Relaxed structures from a DFT study of Y on Hf's site in HfZrO4 (P21)

They can include metastable forms and reference structures, such as a clean host or a free molecule. Learned potentials proposed many of the starting structures, and made any amorphous part.

A periodic cell (Hf15O64YZr16, charge -1), relaxed in r2SCAN:
96
Lattice="-0.0046 0 10.5321 10.0993 0 5.2652 -0.0023 10.1551 5.266" pbc="T T T"
O 2.206 0.777 1.992
Zr 1.179 2.554 2.466
Zr 3.869 0.021 2.804
O 2.896 3.258 3.353
O 0.207 1.274 3.879
O 5.24 1.284 3.866
O 0.187 6.329 3.865
O 0.193 3.81 4.07
O 2.877 0.734 4.605
O 7.892 0.737 4.568
O 2.861 5.802 4.57
Hf 3.878 2.547 5.097
Hf 1.177 0.009 5.43
Hf 6.222 0.001 5.435
Hf 1.175 5.077 5.436
O 2.194 3.265 5.955
O 7.254 3.283 5.956
O 2.223 8.199 6.018
O 4.856 1.283 6.471
O 9.828 1.329 6.538
O 4.845 6.348 6.464
O 4.868 3.815 6.665
O 2.145 0.701 7.201
O 7.19 0.685 7.192
O 2.126 5.72 7.218
O 7.198 5.78 7.191
Zr 1.182 2.551 7.732
Zr 6.246 2.553 7.724
Zr 1.177 7.61 7.731
Zr 6.211 7.631 7.729
Zr 3.886 0.038 8.072
Zr 8.933 0.018 8.053
Zr 3.862 5.088 8.067
Zr 8.916 5.086 8.061
O 7.955 3.237 8.6
O 2.899 3.26 8.601
O 2.881 8.335 8.626
O 7.889 8.322 8.612
O 0.104 1.319 9.061
O 5.311 1.293 9.127
O 0.169 6.351 9.139
O 5.226 6.361 9.133
O 0.198 3.823 9.336
O 5.255 3.83 9.324
O 0.194 8.895 9.325
O 5.238 8.896 9.333
O 7.921 0.731 9.836
O 2.977 0.81 9.784
O 2.848 5.827 9.838
O 7.894 5.809 9.829
Hf 8.932 2.536 10.364
Hf 3.891 2.556 10.355
Hf 3.869 7.632 10.365
Hf 8.916 7.61 10.358
Hf 6.223 0.015 10.689
Hf 1.166 5.093 10.705
Hf 6.218 5.089 10.704
O 2.206 3.293 11.227
O 7.252 3.285 11.224
O 7.231 8.345 11.222
O 2.188 8.352 11.241
O 4.873 1.292 11.729
O 9.906 1.271 11.714
O 9.891 6.326 11.726
O 4.844 6.355 11.731
O 4.878 3.825 11.942
O 9.911 3.801 11.936
O 4.856 8.888 11.928
O 9.864 8.834 11.96
O 7.201 0.716 12.446
O 2.149 5.791 12.462
O 7.203 5.789 12.454
Zr 6.231 2.555 12.998
Zr 1.159 7.64 12.999
Zr 6.227 7.635 12.994
Zr 8.902 0.001 13.311
Zr 3.857 5.086 13.331
Zr 8.913 5.085 13.331
O 7.93 3.263 13.874
O 7.924 8.322 13.882
O 2.857 8.361 13.905
O 5.23 6.354 14.389
O 0.113 8.831 14.513
O 5.245 3.818 14.599
O 5.243 8.902 14.584
O 7.892 5.822 15.1
Hf 8.93 2.537 15.627
Hf 3.879 7.613 15.62
Hf 8.917 7.634 15.619
Y 1.19 10.143 15.927
Hf 6.219 5.082 15.965
O 7.235 8.359 16.495
O 9.891 6.368 17
O 9.924 3.844 17.193
O 4.853 8.902 17.19
O 9.897 8.898 17.169

A periodic cell (Hf15O64YZr16, charge +1), relaxed in r2SCAN:
96
Lattice="-0.0046 0 10.5321 10.0993 0 5.2652 -0.0023 10.1551 5.266" pbc="T T T"
Zr 1.129 2.635 2.457
O 2.882 3.261 3.341
O 0.232 1.263 3.834
O 5.309 1.274 3.882
O 0.178 6.304 3.853
O 0.193 3.804 4.045
O 2.837 0.764 4.45
O 2.837 5.83 4.542
O 7.961 0.704 4.593
Hf 3.882 2.554 5.075
Hf 1.179 0.011 5.417
Hf 1.168 5.083 5.428
O 2.213 3.271 5.957
O 7.245 3.25 5.966
O 2.182 8.156 6.02
O 4.857 1.247 6.41
O 4.824 6.325 6.449
O 9.869 1.326 6.551
O 4.865 3.781 6.668
O 2.19 0.73 7.247
O 7.153 0.662 7.219
O 2.117 5.688 7.224
O 7.19 5.779 7.167
Zr 6.227 2.52 7.733
Zr 1.186 2.578 7.723
Zr 1.183 7.589 7.74
Zr 6.214 7.598 7.702
Zr 8.896 5.088 8.045
Zr 8.924 0.016 8.065
Zr 3.856 5.051 8.052
Zr 4.013 10.147 8.118
O 7.947 3.228 8.581
O 7.849 8.319 8.603
O 2.875 8.384 8.62
O 2.896 3.199 8.685
O 0.135 1.298 9.04
O 5.011 1.266 9.144
O 5.211 6.349 9.113
O 0.156 6.354 9.139
O 0.215 3.823 9.334
O 5.297 3.826 9.32
O 0.193 8.903 9.335
O 5.245 8.888 9.325
O 7.858 0.78 9.804
O 2.834 5.844 9.81
O 7.886 5.795 9.804
Hf 3.861 7.603 10.338
Hf 8.872 7.554 10.348
Hf 8.921 2.547 10.354
Hf 3.945 2.687 10.468
Hf 6.21 0.01 10.684
O 2.86 0.885 10.706
Hf 1.157 5.12 10.694
Hf 6.223 5.112 10.7
Hf 6.279 10.147 10.685
O 7.266 3.307 11.23
O 7.223 8.318 11.22
O 2.227 3.406 11.295
O 2.244 8.414 11.275
O 9.93 1.271 11.681
O 9.887 6.316 11.725
O 4.843 6.36 11.723
O 4.979 1.346 11.769
O 9.908 3.803 11.914
O 4.898 3.86 11.941
O 4.887 8.861 11.903
O 9.835 8.815 11.977
O 2.429 0.853 12.156
O 7.23 0.716 12.44
O 7.211 5.78 12.45
O 2.159 5.86 12.442
Zr 6.271 2.574 13
Zr 1.147 7.636 12.988
Zr 6.255 7.6 13.012
Zr 3.933 10.088 13.182
Zr 3.834 5.099 13.325
Zr 8.925 5.077 13.327
O 7.965 3.247 13.889
O 7.927 8.334 13.887
O 2.775 8.512 13.988
O 5.203 6.351 14.383
O 0.039 8.761 14.466
O 5.238 3.813 14.584
O 5.235 8.894 14.557
O 7.872 5.824 15.085
Hf 8.943 2.535 15.623
Hf 3.861 7.613 15.623
Hf 8.905 7.63 15.615
Y 0.993 10.001 15.871
Hf 6.214 5.063 15.956
O 7.229 8.379 16.485
O 9.881 6.376 17
O 9.911 3.857 17.176
O 4.844 8.9 17.171
O 9.915 8.899 17.15
Zr 8.896 10.146 18.54

A periodic cell (Hf31O128YZr32, charge -1), relaxed in r2SCAN:
192
Lattice="10.1016 -10.1551 -0.0009 -10.1016 -10.1551 0.0009 -10.097 0 -10.5312" pbc="T T T"
Hf -13.971 -15.235 -10.361
Hf -8.924 -15.224 -10.361
Y -19 -10.168 -10.402
Hf -8.922 -10.15 -10.363
Hf -3.875 -10.158 -10.36
Hf -13.969 -10.144 -10.367
Hf -13.977 -5.067 -10.357
Hf -8.921 -5.083 -10.361
O -7.887 -17.018 -9.835
O -12.948 -11.953 -9.832
O -2.865 -11.968 -9.84
O -7.899 -11.95 -9.832
O -12.942 -6.87 -9.835
O -7.898 -6.894 -9.839
O -2.845 -6.877 -9.832
O -7.869 -1.961 -9.778
O -5.246 -13.953 -9.332
O -10.292 -13.943 -9.332
O -15.315 -8.862 -9.336
O -10.287 -8.881 -9.332
O -5.248 -8.881 -9.333
O -0.274 -8.826 -9.253
O -10.301 -3.833 -9.337
O -5.241 -3.808 -9.333
O -10.268 -16.468 -9.133
O -5.216 -16.484 -9.119
O -0.23 -11.48 -9.099
O -15.33 -11.412 -9.134
O -10.28 -11.414 -9.131
O -5.239 -11.42 -9.125
O -10.28 -6.357 -9.128
O -5.226 -6.347 -9.127
O -12.99 -14.523 -8.609
O -7.939 -14.515 -8.607
O -2.892 -14.524 -8.606
O -7.941 -9.453 -8.606
O -2.916 -9.474 -8.595
O -12.982 -9.444 -8.611
O -7.966 -4.439 -8.58
O -7.886 -19.527 -8.539
Zr -8.918 -17.756 -8.064
Zr -13.971 -12.68 -8.067
Zr -8.915 -12.678 -8.064
Zr -3.864 -12.678 -8.063
Zr -13.966 -7.602 -8.066
Zr -8.909 -7.605 -8.065
Zr -3.856 -7.616 -8.066
Zr -8.916 -2.549 -8.067
Zr -11.279 -15.22 -7.736
Zr -6.233 -15.22 -7.727
Zr -16.331 -10.136 -7.728
Zr -11.279 -10.143 -7.736
Zr -6.228 -10.142 -7.731
Zr -1.165 -10.139 -7.744
Zr -11.281 -5.072 -7.737
Zr -6.231 -5.075 -7.733
O -7.209 -17.04 -7.17
O -12.255 -11.987 -7.195
O -7.206 -11.981 -7.184
O -2.17 -11.987 -7.175
O -12.25 -6.912 -7.194
O -7.192 -6.922 -7.191
O -2.15 -6.907 -7.194
O -7.212 -1.817 -7.172
O -9.918 -13.955 -6.669
O -4.869 -13.954 -6.667
O -14.964 -8.875 -6.666
O -9.917 -8.881 -6.679
O -4.867 -8.878 -6.666
O -9.925 -3.811 -6.664
O -4.869 -3.803 -6.672
O 0.204 -8.88 -6.644
O -9.906 -16.49 -6.461
O -4.846 -16.492 -6.463
O -14.945 -11.421 -6.464
O -9.899 -11.417 -6.474
O -4.855 -11.414 -6.464
O 0.195 -11.418 -6.462
O -9.9 -6.344 -6.465
O -4.849 -6.343 -6.466
O -7.252 -14.479 -5.96
O -2.201 -14.495 -5.967
O -12.302 -9.414 -5.968
O -7.247 -9.412 -5.964
O -2.196 -9.405 -5.972
O -7.251 -4.334 -5.965
O -2.201 -4.329 -5.968
O 2.873 -9.416 -5.93
Hf -6.223 -17.762 -5.433
Hf -11.275 -12.684 -5.441
Hf -6.221 -12.683 -5.43
Hf -1.172 -12.689 -5.44
Hf -11.273 -7.613 -5.439
Hf -6.22 -7.611 -5.434
Hf -1.163 -7.614 -5.438
Hf -6.227 -2.529 -5.442
Hf -8.924 -15.225 -5.092
Hf -3.874 -15.226 -5.096
Hf -3.868 -10.151 -5.1
Hf -13.982 -10.146 -5.097
Hf -8.925 -10.149 -5.099
Hf 1.178 -10.149 -5.097
Hf -8.93 -5.07 -5.098
Hf -3.876 -5.069 -5.1
O -2.846 -17.029 -4.568
O 2.2 -11.955 -4.562
O -7.899 -11.95 -4.557
O -2.844 -11.949 -4.563
O -7.899 -6.869 -4.575
O -2.839 -6.866 -4.575
O 2.206 -6.867 -4.559
O -2.851 -1.793 -4.57
O -5.246 -13.956 -4.066
O -0.198 -13.956 -4.066
O -10.293 -8.88 -4.093
O -5.237 -8.876 -4.066
O -0.192 -8.876 -4.06
O 4.855 -8.873 -4.063
O -5.25 -3.8 -4.073
O -0.198 -3.799 -4.067
O -5.227 -16.495 -3.861
O -0.181 -16.496 -3.862
O -10.294 -11.417 -3.893
O -5.226 -11.42 -3.866
O -0.18 -11.417 -3.861
O 4.864 -11.414 -3.869
O -5.229 -6.336 -3.869
O -0.176 -6.339 -3.861
O -2.88 -9.442 -3.354
O -2.901 -19.597 -3.348
O -7.945 -14.52 -3.337
O -2.891 -14.521 -3.344
O 2.154 -14.522 -3.346
O -7.945 -9.445 -3.343
O 2.151 -9.449 -3.333
O -2.898 -4.375 -3.344
Zr -3.866 -17.758 -2.795
Zr -8.935 -12.672 -2.795
Zr -3.866 -12.679 -2.801
Zr 1.182 -12.682 -2.8
Zr -8.917 -7.603 -2.802
Zr -3.854 -7.592 -2.808
Zr 1.184 -7.606 -2.796
Zr -3.881 -2.528 -2.802
Zr -6.237 -15.225 -2.47
Zr -1.184 -15.221 -2.463
Zr -11.298 -10.157 -2.483
Zr -6.21 -10.118 -2.458
Zr -1.179 -10.141 -2.468
Zr 3.866 -10.14 -2.47
Zr -6.235 -5.059 -2.472
Zr -1.184 -5.071 -2.468
O -2.172 -17.042 -1.918
O -2.153 -11.985 -1.926
O 2.89 -11.984 -1.925
O -7.238 -11.947 -1.891
O -7.207 -6.878 -1.933
O -2.143 -6.917 -1.927
O 2.9 -6.917 -1.928
O -2.209 -1.832 -1.917
O -9.998 -8.836 -1.475
O -4.867 -13.961 -1.409
O 0.178 -13.953 -1.404
O -4.785 -8.865 -1.411
O 0.189 -8.883 -1.402
O 5.23 -8.879 -1.405
O -4.873 -3.795 -1.403
O 0.187 -3.83 -1.403
O -9.987 -11.483 -1.284
O -4.856 -16.495 -1.198
O 0.198 -16.486 -1.197
O -4.846 -11.412 -1.211
O 0.199 -11.417 -1.2
O 5.229 -11.412 -1.199
O 0.2 -6.352 -1.197
O -4.845 -6.324 -1.208
O -7.117 -9.337 -0.756
O -2.203 -14.484 -0.697
O 2.848 -14.481 -0.703
O -2.177 -9.428 -0.691
O 2.852 -9.415 -0.699
O 7.89 -9.418 -0.696
O 2.863 -4.36 -0.699
O -2.204 -4.347 -0.704
Hf -1.168 -17.774 -0.169
Hf -6.215 -12.703 -0.176
Hf -1.173 -12.685 -0.171
Hf 3.875 -12.687 -0.169
Hf -6.207 -7.598 -0.181
Hf -1.17 -7.617 -0.167
Hf 3.882 -7.614 -0.171
Hf -1.182 -2.547 -0.172

A periodic cell (Hf31O128YZr32, charge +1), relaxed in r2SCAN:
192
Lattice="10.1016 -10.1551 -0.0009 -10.1016 -10.1551 0.0009 -10.097 0 -10.5312" pbc="T T T"
Y -19.186 -10.312 -10.454
Hf -13.973 -15.236 -10.367
Hf -8.928 -15.184 -10.355
Hf -3.877 -10.158 -10.364
Hf -13.966 -10.148 -10.354
Hf -8.917 -10.145 -10.364
O -17.317 -9.262 -10.351
Hf -8.918 -5.085 -10.368
Hf -13.961 -5.038 -10.342
O -7.866 -16.902 -9.764
O -2.883 -11.981 -9.838
O -12.949 -11.944 -9.838
O -7.898 -11.94 -9.83
O -7.884 -6.887 -9.841
O -2.84 -6.879 -9.836
O -12.923 -6.844 -9.814
O -7.89 -1.982 -9.761
O -10.303 -13.928 -9.318
O -5.246 -13.94 -9.325
O -10.279 -8.876 -9.342
O -5.24 -8.876 -9.338
O -15.192 -8.805 -9.28
O -10.293 -3.839 -9.337
O -5.239 -3.804 -9.333
O -0.213 -8.824 -9.246
O -10.284 -16.444 -9.13
O -5.191 -16.448 -9.105
O -0.251 -11.499 -9.082
O -15.322 -11.409 -9.141
O -10.276 -11.403 -9.128
O -5.237 -11.407 -9.117
O -10.268 -6.353 -9.129
O -5.217 -6.342 -9.127
O -17.747 -9.29 -8.911
O -12.995 -14.525 -8.612
O -7.945 -14.471 -8.597
O -2.871 -14.504 -8.607
O -12.943 -9.456 -8.597
O -2.898 -9.465 -8.6
O -7.932 -9.448 -8.602
O -7.958 -4.45 -8.577
Zr -8.963 -17.661 -8.073
Zr -13.939 -12.701 -8.071
Zr -8.916 -12.657 -8.056
Zr -3.865 -12.67 -8.053
Zr -8.9 -7.598 -8.067
Zr -3.853 -7.611 -8.069
Zr -8.896 -2.573 -8.051
Zr -13.906 -7.587 -8.044
Zr -11.291 -15.191 -7.72
Zr -6.25 -15.197 -7.726
Zr -16.174 -10.166 -7.67
Zr -11.251 -10.135 -7.723
Zr -6.225 -10.137 -7.727
Zr -1.167 -10.138 -7.736
Zr -11.261 -5.071 -7.734
Zr -6.222 -5.082 -7.73
O -7.212 -17.032 -7.179
O -12.228 -12.001 -7.197
O -7.205 -11.973 -7.169
O -2.179 -11.963 -7.16
O -12.203 -6.913 -7.178
O -7.183 -6.928 -7.178
O -2.145 -6.9 -7.186
O -7.195 -1.776 -7.175
O -4.869 -13.959 -6.671
O -9.915 -13.946 -6.657
O -9.89 -8.873 -6.667
O -4.852 -8.883 -6.676
O 0.246 -8.878 -6.688
O -9.922 -3.813 -6.655
O -4.865 -3.8 -6.669
O -14.902 -8.875 -6.625
O -9.896 -16.478 -6.478
O -4.845 -16.495 -6.469
O -14.912 -11.418 -6.472
O -4.852 -11.418 -6.457
O 0.201 -11.417 -6.466
O -9.872 -6.339 -6.456
O -4.843 -6.342 -6.455
O -9.875 -11.406 -6.447
O 2.839 -9.392 -6.094
O -7.253 -14.472 -5.961
O -2.197 -14.489 -5.969
O -2.167 -9.396 -5.962
O -7.258 -4.317 -5.969
O -2.204 -4.333 -5.959
O -12.267 -9.42 -5.945
O -7.232 -9.414 -5.921
Hf -6.218 -17.752 -5.444
Hf -11.269 -12.68 -5.434
Hf -6.216 -12.698 -5.444
Hf -1.163 -12.691 -5.442
Hf -11.243 -7.61 -5.424
Hf -6.21 -7.612 -5.43
Hf -1.165 -7.601 -5.437
Hf -6.224 -2.543 -5.438
Hf -8.92 -15.219 -5.089
Hf -3.865 -15.232 -5.102
Hf -3.832 -10.157 -5.129
Hf 1.183 -10.151 -5.115
Hf -13.948 -10.14 -5.072
Hf -8.913 -10.147 -5.077
Hf -8.924 -5.07 -5.086
Hf -3.873 -5.082 -5.083
O -2.838 -17.034 -4.57
O -2.827 -11.95 -4.556
O 2.208 -11.951 -4.572
O 2.214 -6.859 -4.567
O -2.839 -1.783 -4.561
O -7.847 -11.912 -4.498
O -7.873 -6.865 -4.535
O -2.84 -6.888 -4.546
O -5.232 -13.959 -4.07
O -0.19 -13.953 -4.059
O -10.257 -8.881 -4.075
O -5.212 -8.901 -4.098
O -0.192 -8.88 -4.081
O 4.842 -8.879 -4.071
O -5.263 -3.825 -4.069
O -0.192 -3.8 -4.064
O -5.226 -16.495 -3.873
O -0.177 -16.492 -3.856
O -5.193 -11.45 -3.882
O -10.277 -11.423 -3.887
O -0.167 -11.408 -3.869
O 4.865 -11.421 -3.881
O -0.165 -6.344 -3.876
O -5.223 -6.368 -3.837
O -7.927 -14.496 -3.35
O 2.177 -9.435 -3.39
O -2.905 -19.583 -3.339
O -2.884 -14.538 -3.341
O 2.158 -14.532 -3.328
O -2.917 -9.468 -3.324
O -2.896 -4.375 -3.343
O -7.913 -9.428 -3.209
Zr -3.869 -17.743 -2.801
Zr -8.943 -12.694 -2.793
Zr -3.82 -12.713 -2.79
Zr 1.185 -12.676 -2.799
Zr -8.913 -7.579 -2.776
Zr -3.869 -7.63 -2.778
Zr 1.193 -7.615 -2.801
Zr -3.9 -2.54 -2.804
Zr -6.153 -10.225 -2.596
Zr -6.229 -15.229 -2.477
Zr -1.173 -15.223 -2.455
Zr -11.319 -10.168 -2.498
Zr -1.173 -10.145 -2.479
Zr 3.874 -10.14 -2.472
Zr -6.24 -5.08 -2.458
Zr -1.184 -5.094 -2.484
O -2.165 -17.052 -1.913
O -2.137 -11.982 -1.925
O 2.886 -11.976 -1.927
O -2.149 -6.928 -1.934
O 2.899 -6.907 -1.934
O -2.253 -1.831 -1.914
O -7.311 -11.807 -1.797
O -7.206 -6.934 -1.829
O -9.985 -8.862 -1.473
O -4.877 -13.957 -1.412
O 0.183 -13.947 -1.395
O -5.084 -8.884 -1.379
O 0.174 -8.892 -1.417
O 5.243 -8.878 -1.409
O 0.182 -3.862 -1.412
O -4.88 -3.801 -1.4
O 0.038 -1.402 -1.323
O -4.855 -16.491 -1.205
O 0.202 -16.489 -1.181
O -4.845 -11.417 -1.23
O 0.197 -11.409 -1.199
O 5.218 -11.409 -1.197
O 0.201 -6.367 -1.201
O -4.797 -6.324 -1.191
O -2.209 -14.472 -0.703
O 2.858 -14.483 -0.697
O -2.248 -9.379 -0.725
O 2.845 -9.401 -0.721
O 7.919 -9.44 -0.682
O -2.203 -4.364 -0.717
O 2.852 -4.326 -0.721
Hf -1.173 -17.783 -0.171
Hf -6.221 -12.706 -0.165
Hf -1.165 -12.677 -0.165
Hf 3.873 -12.68 -0.165
Hf -1.167 -7.61 -0.167
Hf 3.885 -7.616 -0.174
Hf -1.237 -2.605 -0.174
Hf -6.144 -7.458 -0.05

A periodic cell (Hf15O64YZr16, charge +1), relaxed in r2SCAN:
96
Lattice="-0.0046 0 10.5321 10.0993 0 5.2652 -0.0023 10.1551 5.266" pbc="T T T"
Zr 1.045 2.732 2.527
O 2.854 3.254 3.344
O 0.226 1.305 3.834
O 5.287 1.288 3.929
O 0.19 6.364 3.898
O 0.165 3.865 4.077
O 2.814 0.729 4.387
O 7.94 0.711 4.59
O 2.838 5.905 4.579
Hf 3.867 2.545 5.094
Hf 1.17 0.032 5.431
Hf 6.251 0.027 5.475
Hf 1.177 5.128 5.463
O 2.19 3.308 5.937
O 7.226 3.266 5.955
O 2.309 8.463 6.115
O 4.835 1.279 6.48
O 9.962 1.386 6.545
O 4.868 6.335 6.452
O 4.848 3.817 6.672
O 2.251 9.683 6.99
O 2.182 0.756 7.126
O 7.22 0.728 7.194
O 2.152 5.826 7.195
O 7.192 5.773 7.183
Zr 1.179 2.588 7.7
Zr 6.225 2.578 7.744
Zr 6.243 7.585 7.725
Zr 1.149 7.67 7.805
Zr 8.945 0.031 8.033
Zr 3.882 0.046 8.074
Zr 3.854 5.12 8.078
Zr 8.893 5.153 8.093
Zr 4.032 10.038 8.166
O 2.864 3.307 8.614
O 7.947 3.266 8.601
O 7.895 8.31 8.6
O 2.993 8.129 8.667
O 0.038 1.367 8.965
O 5.292 1.296 9.155
O 0.198 6.375 9.162
O 5.251 6.351 9.159
O 0.174 3.838 9.345
O 5.247 3.827 9.323
O 0.22 8.921 9.315
O 5.283 8.889 9.345
O 7.925 0.738 9.834
O 2.928 0.849 9.754
O 2.878 5.747 9.906
O 7.892 5.822 9.853
Hf 3.862 2.575 10.35
Hf 8.893 2.555 10.364
Hf 3.883 7.582 10.42
Hf 8.915 7.633 10.369
Y 1.066 0.076 10.467
Hf 6.218 0.043 10.696
Hf 1.151 5.092 10.703
Hf 6.208 5.081 10.708
O 7.219 3.264 11.234
O 7.225 8.353 11.225
O 2.143 3.191 11.277
O 2.212 8.376 11.262
O 9.897 1.29 11.673
O 4.756 1.26 11.792
O 4.853 6.332 11.776
O 9.916 6.382 11.762
O 4.846 3.821 11.943
O 9.898 3.838 11.934
O 4.869 8.889 11.941
O 9.846 8.872 11.899
O 7.146 0.739 12.456
O 2.124 5.763 12.482
O 7.212 5.787 12.453
Zr 6.192 2.574 13.009
Zr 1.165 7.644 12.992
Zr 6.268 7.636 12.981
Zr 3.84 5.087 13.339
Zr 8.912 5.109 13.348
O 7.884 3.296 13.897
O 7.968 8.329 13.866
O 2.843 8.394 13.976
O 5.242 6.362 14.399
O 0.096 8.84 14.46
O 5.188 3.827 14.606
O 5.29 8.909 14.567
O 7.896 5.846 15.112
Hf 8.897 2.554 15.611
Hf 4.013 7.609 15.575
Hf 8.918 7.653 15.629
Hf 6.228 5.057 15.961
O 7.263 8.4 16.502
O 9.896 6.402 17.016
O 9.918 8.924 17.147
O 9.858 3.91 17.197
O 4.893 8.858 17.168
Zr 8.855 10.15 18.519

A periodic cell (Hf15O64YZr16, charge +1), relaxed in HSE06:
96
Lattice="-0.0046 0 10.5321 10.0993 0 5.2652 -0.0023 10.1551 5.266" pbc="T T T"
Zr 1.124 2.632 2.46
O 2.859 3.284 3.343
O 0.226 1.259 3.82
O 0.175 6.299 3.838
O 5.301 1.265 3.866
O 0.182 3.798 4.037
O 2.842 0.766 4.443
O 2.842 5.833 4.53
O 7.965 0.703 4.579
Hf 3.874 2.546 5.073
Hf 1.183 0.005 5.416
Hf 1.173 5.077 5.431
O 7.234 3.246 5.976
O 2.208 3.271 5.971
O 2.173 8.166 6.031
O 4.87 1.245 6.417
O 4.837 6.324 6.45
O 9.882 1.324 6.553
O 4.867 3.778 6.685
O 7.173 0.683 7.214
O 2.14 5.711 7.22
O 7.209 5.794 7.165
O 2.211 0.754 7.254
Zr 6.223 2.517 7.731
Zr 1.185 2.571 7.724
Zr 1.182 7.587 7.733
Zr 6.219 7.59 7.702
Zr 3.857 5.049 8.05
Zr 8.897 5.083 8.045
Zr 8.926 0.012 8.058
Zr 4.012 10.133 8.121
O 7.925 3.247 8.584
O 7.832 8.333 8.598
O 2.856 8.396 8.622
O 2.876 3.219 8.689
O 0.136 1.291 9.03
O 5.007 1.263 9.126
O 0.156 6.349 9.123
O 5.207 6.345 9.097
O 0.201 3.819 9.33
O 5.282 3.825 9.317
O 0.183 8.902 9.325
O 5.229 8.888 9.319
O 7.869 0.775 9.793
O 2.843 5.838 9.802
O 7.893 5.794 9.791
Hf 3.857 7.594 10.339
Hf 8.87 7.551 10.345
Hf 8.917 2.539 10.354
Hf 3.941 2.685 10.467
Hf 6.218 0.001 10.685
Hf 1.162 5.114 10.696
Hf 6.231 5.104 10.7
Hf 6.284 10.142 10.687
O 2.855 0.884 10.755
O 7.259 3.303 11.243
O 7.216 8.316 11.228
O 2.221 3.41 11.31
O 2.24 8.416 11.287
O 9.945 1.269 11.686
O 9.899 6.316 11.729
O 4.859 6.354 11.726
O 4.996 1.339 11.772
O 9.913 3.8 11.928
O 4.888 8.856 11.919
O 4.895 3.85 11.95
O 9.838 8.819 11.982
O 2.439 0.852 12.144
O 7.255 0.735 12.438
O 7.234 5.801 12.446
O 2.184 5.889 12.442
Zr 6.272 2.563 12.999
Zr 1.143 7.634 12.992
Zr 6.258 7.593 13.01
Zr 3.934 10.084 13.181
Zr 3.834 5.095 13.325
Zr 8.927 5.073 13.327
O 7.945 3.267 13.89
O 7.909 8.352 13.886
O 2.753 8.543 13.997
O 5.201 6.347 14.364
O 0.028 8.759 14.458
O 5.224 3.808 14.578
O 5.223 8.891 14.553
O 7.88 5.82 15.073
Hf 8.934 2.529 15.622
Hf 3.852 7.608 15.623
Hf 8.903 7.624 15.611
Y 0.995 9.995 15.868
Hf 6.218 5.056 15.955
O 7.224 8.372 16.493
O 9.895 6.375 17.005
O 9.913 3.851 17.194
O 4.853 8.896 17.186
O 9.917 8.897 17.16
Zr 8.899 10.14 18.54

A periodic cell (Hf15O64YZr16, charge -1), relaxed in HSE06:
96
Lattice="-0.0046 0 10.5321 10.0993 0 5.2652 -0.0023 10.1551 5.266" pbc="T T T"
O 2.223 0.787 1.986
Zr 1.181 2.544 2.465
Zr 3.865 0.019 2.802
O 2.88 3.273 3.351
O 0.204 1.272 3.867
O 5.236 1.283 3.853
O 0.183 6.329 3.854
O 0.185 3.808 4.061
O 2.886 0.729 4.596
O 7.901 0.731 4.56
O 2.87 5.797 4.562
Hf 3.873 2.544 5.096
Hf 1.18 0.005 5.429
Hf 1.178 5.075 5.437
O 2.183 3.26 5.963
O 7.245 3.277 5.965
O 2.209 8.2 6.022
O 4.863 1.282 6.48
O 9.843 1.323 6.542
O 4.854 6.348 6.473
O 4.871 3.814 6.678
O 2.16 0.716 7.201
O 7.205 0.699 7.192
O 2.141 5.734 7.22
O 7.214 5.793 7.192
Zr 1.18 2.546 7.732
Zr 6.247 2.547 7.726
Zr 1.177 7.61 7.727
Zr 6.214 7.628 7.73
Zr 8.934 0.015 8.048
Zr 3.881 0.035 8.074
Zr 3.86 5.082 8.067
Zr 8.917 5.083 8.061
O 2.881 3.272 8.6
O 7.939 3.252 8.598
O 2.865 8.35 8.626
O 7.875 8.337 8.61
O 0.108 1.315 9.055
O 5.307 1.291 9.116
O 0.167 6.351 9.125
O 5.222 6.361 9.12
O 0.189 3.822 9.329
O 5.244 3.828 9.319
O 0.185 8.894 9.316
O 5.227 8.895 9.325
O 7.932 0.724 9.826
O 2.982 0.8 9.777
O 2.857 5.822 9.829
O 7.905 5.806 9.82
Hf 3.883 2.549 10.354
Hf 8.928 2.533 10.363
Hf 3.864 7.629 10.365
Hf 8.915 7.612 10.358
Hf 6.229 0.012 10.69
Hf 1.171 5.09 10.706
Hf 6.223 5.087 10.704
Hf 6.224 10.153 10.702
O 2.196 3.289 11.235
O 7.242 3.28 11.232
O 7.221 8.339 11.23
O 2.178 8.347 11.251
O 4.883 1.29 11.737
O 9.916 1.27 11.721
O 9.9 6.325 11.734
O 4.854 6.354 11.74
O 9.914 3.801 11.948
O 4.859 8.888 11.943
O 4.881 3.825 11.954
O 9.871 8.839 11.967
O 7.22 0.73 12.447
O 2.165 5.807 12.464
O 7.219 5.803 12.455
Zr 6.232 2.55 12.997
Zr 1.156 7.638 13.001
Zr 6.229 7.631 12.995
Zr 3.856 5.082 13.33
Zr 8.913 5.08 13.33
O 7.915 3.276 13.874
O 7.908 8.336 13.88
O 2.84 8.375 13.906
O 5.224 6.355 14.379
O 0.109 8.835 14.508
O 5.236 3.818 14.59
O 5.232 8.9 14.578
O 7.901 5.816 15.091
Hf 8.927 2.53 15.628
Hf 3.869 7.612 15.623
Hf 8.912 7.631 15.617
Y 1.197 10.138 15.928
Hf 6.224 5.078 15.966
O 7.226 8.353 16.503
O 9.9 6.368 17.008
O 9.928 3.843 17.207
O 4.857 8.902 17.203
O 9.899 8.897 17.18
Zr 8.903 10.153 18.58
